Relaxed structures from a DFT study of interstitial F in amorphous InGaZnO4

They can include metastable forms and reference structures, such as a clean host or a free molecule. Learned potentials proposed many of the starting structures, and made any amorphous part.

A periodic cell (FGa24In24O96Zn24, charge -1), relaxed in r2SCAN:
169
Lattice="12.9342 0 0 0 12.9342 0 0 0 12.9342" pbc="T T T"
O 1.071 1.379 0.081
O 0.44 11.293 0.112
O 12.054 3.245 0.188
O 11.559 8.597 0.222
O 1.975 4.4 0.31
In 7.733 8.753 0.284
In 10.129 11.828 0.27
O 5.249 11.218 0.55
In 10.188 4.053 0.605
O 8.232 5.213 0.798
O 8.795 2.498 0.933
Zn 3.856 3.763 0.885
O 0.928 6.947 0.885
O 10.851 6.053 0.966
Zn 7.053 3.561 1.067
O 2.663 9.519 1.11
Zn 7.008 11.456 1.238
O 10.964 0.336 1.452
Ga 1.576 10.954 1.54
Zn 2.193 1.298 1.636
F 5.96 1.438 1.59
Zn 12.15 1.896 1.572
O 4.584 7.497 1.596
In 4.636 9.723 1.83
O 2.772 12.373 1.824
O 9.075 8.12 1.866
Ga 10.774 8.888 1.858
Zn 12.457 6.29 2.039
In 2.467 7.585 2.009
O 6.706 9.52 2.039
Ga 8.864 6.298 2.146
O 5.612 4.017 2.32
O 10.455 10.651 2.256
O 8.031 12.608 2.262
O 3.12 2.74 2.562
In 9.378 1.326 2.671
O 10.738 2.998 2.675
O 0.422 0.96 2.787
Zn 11.942 12.214 2.863
In 5.258 5.944 2.972
O 0.447 10.873 2.989
O 11.826 7.963 3.085
Zn 5.045 2.36 3.215
O 3.073 5.889 3.217
O 7.256 6.571 3.23
O 0.061 4.923 3.268
Ga 3.611 12.31 3.434
In 1.941 4.125 3.587
Zn 7.402 8.587 3.577
O 9.758 5.789 3.697
O 4.122 10.568 3.729
Ga 6.944 12.872 3.747
O 5.114 0.383 3.796
O 2.278 8.604 3.782
O 10.409 12.906 4.126
O 7.761 1.516 4.191
In 11.303 4.211 4.269
In 0.339 9.209 4.299
In 9.629 10.916 4.373
Ga 0.885 1.046 4.532
O 7.429 11.293 4.59
O 2.603 0.25 4.74
O 9.006 8.848 4.733
In 10.668 7.488 4.845
Zn 7.923 5.595 4.866
O 1.061 2.799 4.98
Zn 2.334 6.7 5.042
O 5.447 5.952 5.145
Ga 3.293 9.55 5.147
O 6.217 8.825 5.203
O 11.498 9.815 5.159
O 5.151 2.776 5.266
O 0.494 7.271 5.298
O 12.79 0.083 5.69
O 2.812 4.744 5.678
O 11.11 2.803 5.836
O 8.202 3.961 5.818
Ga 4.639 4.477 5.913
O 11.052 5.61 5.938
Ga 6.204 10.79 5.912
In 4.164 0.881 6.041
O 3.509 7.893 5.997
O 1.638 10.057 6.03
In 7.18 2.14 6.09
In 10.779 0.635 6.165
Ga 5.275 7.564 6.186
Zn 7.955 8.526 6.421
O 4.418 10.46 6.394
O 5.954 12.755 6.372
O 7.975 6.611 6.523
O 9.999 11.478 6.481
Zn 1.053 11.902 6.594
Ga 9.726 3.563 6.803
In 1.566 3.406 6.892
In 12.658 6.484 7.015
O 10.906 8.013 7.011
Ga 11.159 9.945 7.011
O 9.061 1.737 7.079
O 7.269 10.1 7.343
O 2.772 12.511 7.417
O 3.426 2.355 7.484
O 5.381 4.665 7.608
Zn 9.7 6.553 7.676
Ga 1.259 9.392 7.787
O 0.652 4.894 7.933
O 12.764 10.685 7.875
Zn 8.734 11.228 7.932
O 0.747 1.837 8.018
O 6.24 1.912 8.021
O 5.643 7.689 8.018
Ga 3.752 11.069 8.019
O 9.782 4.669 8.306
O 0.684 7.786 8.309
Zn 6.229 0.005 8.385
Ga 4.919 3.08 8.434
In 6.942 6.05 8.418
O 11.025 0.49 8.489
Zn 2.31 0.981 8.679
O 10.273 10.196 8.761
O 8.472 7.48 8.893
O 2.679 9.834 8.86
Zn 9.152 1.24 8.978
O 5.241 11.387 8.997
O 8.034 12.597 9.058
Ga 12.355 1.601 9.249
In 6.13 9.394 9.18
In 11.615 11.622 9.568
Zn 0.461 4.44 9.778
O 11.818 3.234 9.858
Ga 10.124 4.009 10.035
O 4.417 3.382 10.126
Zn 0.132 7.555 10.124
In 9.522 8.723 10.137
O 0.034 0.112 10.258
O 9.04 2.583 10.273
O 7.029 5.239 10.279
O 7.776 9.899 10.303
O 2.963 0.712 10.4
O 11.215 7.543 10.52
O 1.508 3.114 10.783
O 0.584 5.907 11.017
O 0.745 9.195 10.993
In 2.808 9.239 11.037
O 4.896 9.545 10.962
In 7.813 11.825 11.033
Ga 3.199 2.399 11.066
Zn 5.808 4.164 11.259
O 5.941 12.709 11.386
O 10.019 5.077 11.537
O 11.079 10.819 11.47
O 2.936 11.244 11.681
Ga 4.765 11.316 11.677
In 1.5 12.732 11.711
O 9.22 0.161 11.797
Zn 7.955 6.029 11.768
Zn 8.463 1.924 11.989
O 3.127 7.272 11.967
O 9.07 7.69 11.986
O 6.698 2.753 12.221
Ga 10.76 6.882 12.199
Ga 12.502 9.857 12.217
O 6.471 7.409 12.317
Ga 1.727 6.044 12.408
Ga 0.799 3.154 12.483
Zn 5.535 1.242 12.592
O 4.821 5.052 12.725
Ga 4.81 6.86 12.693
O 3.803 2.091 12.764
O 8.324 10.727 12.887

A periodic cell (FGa24In24O96Zn24, charge -1), relaxed in HSE06:
169
Lattice="12.9342 0 0 0 12.9342 0 0 0 12.9342" pbc="T T T"
O 1.088 1.379 0.072
O 0.465 11.286 0.117
O 12.056 3.236 0.199
O 11.556 8.616 0.233
O 1.964 4.412 0.297
In 7.743 8.744 0.302
In 10.118 11.826 0.257
In 10.196 4.061 0.591
O 5.247 11.194 0.575
O 8.245 5.216 0.802
O 8.814 2.511 0.924
Zn 3.838 3.77 0.867
O 0.951 6.942 0.9
O 10.869 6.046 0.952
Zn 7.057 3.569 1.055
O 2.678 9.52 1.149
Zn 7.021 11.433 1.245
O 10.944 0.319 1.452
F 5.947 1.464 1.583
Zn 12.122 1.891 1.586
O 4.579 7.488 1.611
Ga 1.583 10.95 1.553
Zn 2.167 1.291 1.655
O 2.764 12.374 1.848
O 9.083 8.103 1.861
Ga 10.773 8.889 1.868
In 4.644 9.712 1.852
Zn 12.464 6.286 2.039
In 2.473 7.589 2.023
O 6.708 9.504 2.044
Ga 8.852 6.292 2.159
O 5.602 4.035 2.308
O 10.434 10.643 2.268
O 8.001 12.633 2.263
O 3.098 2.753 2.558
In 9.367 1.32 2.663
O 10.721 2.987 2.689
O 0.408 0.961 2.798
Zn 11.928 12.201 2.862
In 5.251 5.941 2.981
O 0.435 10.855 2.984
O 11.819 7.96 3.094
Zn 5.028 2.373 3.202
O 3.066 5.888 3.224
O 7.249 6.562 3.237
O 0.054 4.908 3.275
Ga 3.623 12.309 3.442
In 1.935 4.131 3.595
Zn 7.405 8.576 3.585
O 9.755 5.791 3.7
O 4.117 10.564 3.734
O 5.12 0.387 3.788
O 2.269 8.605 3.789
Ga 6.946 12.876 3.766
O 10.396 12.894 4.133
O 7.773 1.511 4.206
In 11.291 4.21 4.263
In 0.335 9.204 4.301
In 9.634 10.91 4.392
Ga 0.892 1.049 4.535
O 7.435 11.294 4.597
O 2.616 0.265 4.737
O 9.017 8.844 4.733
In 10.673 7.49 4.847
Zn 7.936 5.599 4.878
O 1.085 2.795 4.986
Zn 2.342 6.701 5.047
O 5.429 5.96 5.144
O 6.224 8.821 5.21
Ga 3.284 9.547 5.151
O 11.506 9.813 5.167
O 5.157 2.788 5.259
O 0.502 7.277 5.303
O 12.793 0.098 5.695
O 2.812 4.739 5.681
O 11.109 2.801 5.821
O 8.225 3.961 5.823
Ga 4.635 4.482 5.912
O 11.067 5.623 5.921
Ga 6.203 10.786 5.913
In 4.172 0.896 6.027
O 3.514 7.895 5.997
O 1.634 10.052 6.033
In 7.194 2.166 6.079
In 10.78 0.632 6.154
Ga 5.275 7.57 6.189
Zn 7.956 8.526 6.415
O 4.419 10.443 6.39
O 5.93 12.741 6.353
O 7.951 6.608 6.539
O 10.008 11.468 6.491
Zn 1.04 11.895 6.594
Ga 9.74 3.546 6.807
In 1.57 3.404 6.891
In 12.665 6.481 7.002
O 10.893 8.01 7.001
Ga 11.161 9.937 7.017
O 9.072 1.729 7.069
O 7.272 10.101 7.339
O 2.767 12.505 7.404
O 3.432 2.352 7.463
O 5.377 4.67 7.604
Zn 9.693 6.53 7.664
Ga 1.255 9.389 7.786
O 0.66 4.897 7.914
O 12.762 10.68 7.878
Zn 8.743 11.212 7.95
O 0.757 1.856 8.032
O 6.235 1.912 7.976
O 5.647 7.712 8.022
Ga 3.746 11.069 8
O 9.823 4.65 8.299
O 0.651 7.795 8.3
Zn 6.246 12.933 8.348
Ga 4.923 3.078 8.412
In 6.92 6.075 8.434
O 11.039 0.487 8.493
Zn 2.318 0.971 8.665
O 2.676 9.833 8.849
O 10.288 10.191 8.778
O 8.486 7.448 8.899
Zn 9.162 1.23 8.971
O 5.237 11.39 8.965
O 8.033 12.595 9.061
In 6.117 9.424 9.172
Ga 12.366 1.598 9.254
In 11.621 11.622 9.567
Zn 0.479 4.444 9.768
O 11.835 3.23 9.864
Ga 10.144 4.002 10.035
O 4.422 3.351 10.104
Zn 0.123 7.567 10.127
In 9.509 8.706 10.125
O 0.04 0.103 10.254
O 9.066 2.576 10.267
O 7.002 5.259 10.279
O 7.784 9.909 10.264
O 2.94 0.714 10.399
O 11.211 7.567 10.544
O 1.511 3.123 10.792
O 4.89 9.56 10.945
O 0.614 5.921 10.997
O 0.754 9.195 11.007
In 2.81 9.25 11.019
In 7.797 11.817 11.029
Ga 3.191 2.397 11.054
Zn 5.787 4.161 11.248
O 5.937 12.682 11.414
O 10.021 5.075 11.531
O 11.11 10.857 11.485
O 2.933 11.242 11.684
Ga 4.757 11.303 11.716
In 1.497 12.73 11.711
O 9.184 0.144 11.808
Zn 7.945 6.038 11.766
Zn 8.47 1.93 11.982
O 3.131 7.294 11.97
O 9.06 7.697 11.981
O 6.704 2.762 12.211
Ga 10.746 6.893 12.206
Ga 12.51 9.864 12.225
O 6.467 7.425 12.346
Ga 1.732 6.059 12.402
Ga 0.8 3.152 12.487
Zn 5.539 1.257 12.581
O 3.812 2.108 12.74
O 4.807 5.065 12.708
Ga 4.806 6.868 12.7
O 8.323 10.71 12.88
